Relaxed crystal structures

CdBeSeS (Cc), relaxed in r2SCAN+rVV10:
{"group": "Cc", "cell": {"a": 7.9, "b": 7.899, "c": 6.465, "beta": 126.34}, "sites": [["Cd", "4a", 0.0095, 0.1306, 0], ["Be", "4a", 0.4926, 0.115, 0.0006], ["S", "4a", 0.4042, 0.0934, 0.2509], ["Se", "4a", 0.3425, 0.6548, 0.2499]]}

CdBeSe2 (Cc), relaxed in r2SCAN+rVV10:
{"group": "Cc", "cell": {"a": 20.05, "b": 8.029, "c": 6.738, "beta": 104.03}, "sites": [["Cd", "4a", 0, 0.3744, 0.992], ["Cd", "4a", 0.1679, 0.8714, 0.7824], ["Cd", "4a", 0.3352, 0.3751, 0.5423], ["Be", "4a", 0.0017, 0.8755, 0.0066], ["Be", "4a", 0.1672, 0.376, 0.7782], ["Be", "4a", 0.3332, 0.875, 0.5296], ["Se", "4a", 0.1168, 0.8472, 0.1075], ["Se", "4a", 0.1347, 0.4051, 0.0709], ["Se", "4a", 0.2818, 0.3479, 0.8612], ["Se", "4a", 0.3022, 0.9015, 0.8286], ["Se", "4a", 0.4483, 0.8463, 0.5947], ["Se", "4a", 0.47, 0.4026, 0.6646]]}

CdBeSe2 (P41212), relaxed in r2SCAN+rVV10:
{"group": "P4_12_12", "cell": {"a": 6.712, "c": 8.096}, "sites": [["Cd", "4a", 0.8207, 0.8207, 0], ["Be", "4a", 0.1792, 0.1792, 0], ["Se", "8b", 0.344, 0.2822, 0.7788]]}
